Relaxed structures: In0.125Ga0.875As0.625Sb0.375/In0.125Al0.5625Ga0.3125As0.4375Sb0.5625 on InP(001)

Each layer is strained to the substrate's lattice, and an alloy is one quasirandom cell.

A superlattice of the two layers (Al14As26Ga28In6Sb22), relaxed in r2SCAN:
96
Lattice="8.3226 0 0 0 8.3226 0 0 0 35.8247" pbc="T T T"
Ga 4.166 0.034 0.805
Ga 0.005 8.309 0.846
Ga 4.191 4.105 0.877
Ga 8.297 4.163 0.884
As 2.086 0.008 2.194
As 6.244 8.309 2.176
As 2.075 4.134 2.252
As 6.25 4.153 2.278
Ga 2.076 2.034 3.642
Ga 6.249 2.026 3.592
Ga 2.024 6.266 3.58
Ga 6.291 6.273 3.561
As 4.197 1.98 4.99
As 8.294 1.985 4.984
As 8.296 6.337 4.97
Sb 4.179 6.311 5.084
Ga 8.245 0.003 6.453
In 8.253 4.165 6.454
Ga 4.265 0.118 6.588
In 4.26 4.018 6.613
Sb 2.051 0.048 8.02
As 6.296 0.04 8.008
Sb 2.042 4.124 8.215
As 6.308 4.131 8.201
Ga 6.258 6.288 9.437
Ga 6.351 2.044 9.544
Ga 2.083 6.302 9.602
Ga 1.952 2.027 9.723
Sb 4.188 2.046 11.089
As 8.274 2.052 11.114
Sb 4.206 6.279 11.091
Sb 8.29 6.271 11.1
Ga 8.294 0.105 12.603
Ga 8.304 4.057 12.552
Ga 4.171 4.157 12.621
Ga 4.184 0.007 12.706
As 2.042 0.031 13.999
As 6.277 0.038 14.036
As 2.06 4.133 13.963
As 6.256 4.126 13.963
Ga 1.977 6.24 15.322
Ga 6.341 6.22 15.29
Ga 2.084 2.085 15.408
Ga 6.232 2.105 15.412
As 4.167 2.07 16.827
As 8.312 2.163 16.757
As 8.295 6.17 16.758
Sb 4.184 6.256 16.768
Al 4.176 4.078 18.242
Al 8.293 4.157 18.183
In 8.238 0.016 18.28
Al 4.251 0.086 18.306
Sb 2.065 4.221 19.779
As 6.139 0.048 19.876
Sb 6.243 4.139 19.859
Sb 2.165 8.277 19.874
Al 6.213 6.372 21.3
Al 6.147 1.975 21.408
Ga 2.084 6.223 21.453
In 2.174 2.119 21.554
As 4.309 2.044 23.04
Sb 8.2 2.05 23.04
Sb 4.195 6.256 22.987
Sb 8.274 6.284 22.975
Al 4.299 4.043 24.444
Ga 4.185 0.081 24.539
Ga 8.191 4.163 24.534
Ga 8.317 0.012 24.632
Sb 2.104 4.131 25.935
As 6.227 0.036 25.982
As 2.106 0.07 25.963
As 6.205 4.116 25.981
Al 6.21 6.239 27.24
Al 6.228 2.074 27.426
Al 2.117 6.371 27.352
Ga 2.089 2.01 27.512
As 8.283 2.106 28.821
Sb 8.28 6.199 28.832
As 4.196 2.033 28.898
Sb 4.214 6.286 28.914
Al 8.288 4.03 30.329
Al 4.176 4.053 30.308
Al 4.281 0.103 30.459
In 8.183 0.094 30.503
Sb 2.083 4.167 31.873
Sb 6.215 4.098 31.97
Sb 2.173 8.297 32.004
As 6.101 0.07 32.115
Al 6.21 6.315 33.439
Ga 2.082 6.195 33.518
Al 6.105 2.021 33.626
In 2.216 2.118 33.708
Sb 4.162 6.207 35.098
Sb 8.301 6.233 35.071
Sb 8.226 2.081 35.169
As 4.279 2.09 35.279
